Relaxed crystal structures

AgNbO3 (Pm-3m), relaxed in HSE06:
{"group": "Pm-3m", "cell": {"a": 3.95}, "sites": [["Ag", "1a", 0, 0, 0], ["Nb", "1b", 0.5, 0.5, 0.5], ["O", "3c", 0, 0.5, 0.5]]}

InGaO3 (R3m), relaxed in HSE06:
{"group": "R3m", "cell": {"a": 3.305, "c": 18.209}, "sites": [["In", "3a", 0, 0, 0], ["Ga", "3a", 0, 0, 0.501], ["O", "3a", 0, 0, 0.3931], ["O", "3a", 0, 0, 0.6098], ["O", "3a", 0, 0, 0.8361]]}

ZnSnO3 (R3m), relaxed in HSE06:
{"group": "R3m", "cell": {"a": 3.237, "c": 22.253}, "sites": [["Sn", "3a", 0, 0, 0], ["Zn", "3a", 0, 0, 0.5057], ["O", "3a", 0, 0, 0.3763], ["O", "3a", 0, 0, 0.6243], ["O", "3a", 0, 0, 0.8395]]}

NaSbO3 (Pm-3m), relaxed in HSE06:
{"group": "Pm-3m", "cell": {"a": 3.894}, "sites": [["Na", "1a", 0, 0, 0], ["Sb", "1b", 0.5, 0.5, 0.5], ["O", "3c", 0, 0.5, 0.5]]}
